Relaxed crystal structures

Sr2In2O5 (Ima2), relaxed in PBE:
{"group": "Ima2", "cell": {"a": 15.949, "b": 6.136, "c": 5.914}, "sites": [["Sr", "8c", 0.1076, 0.0258, 0], ["In", "4a", 0, 0, 0.4846], ["In", "4b", 0.25, 0.5635, 0.0239], ["O", "4b", 0.25, 0.6173, 0.3817], ["O", "8c", 0.0174, 0.7435, 0.2385], ["O", "8c", 0.1392, 0.0821, 0.4353]]}

Sr3UO6 (P21/c), relaxed in PBE:
{"group": "P2_1/n", "cell": {"a": 6.044, "b": 6.271, "c": 8.705, "beta": 90.29}, "sites": [["U", "2a", 0, 0, 0], ["Sr", "2d", 0, 0, 0.5], ["Sr", "4e", 0.5148, 0.9513, 0.243], ["O", "4e", 0.1183, 0.0622, 0.2242], ["O", "4e", 0.7185, 0.177, 0.0506], ["O", "4e", 0.1739, 0.2731, 0.9232]]}

SrCrO4 (I41/amd), relaxed in PBE:
{"group": "I4_1/amd", "origin": 2, "cell": {"a": 7.639, "c": 6.564}, "sites": [["Sr", "4a", 0, 0.75, 0.125], ["Cr", "4b", 0, 0.25, 0.375], ["O", "16h", 0, 0.0777, 0.2221]]}
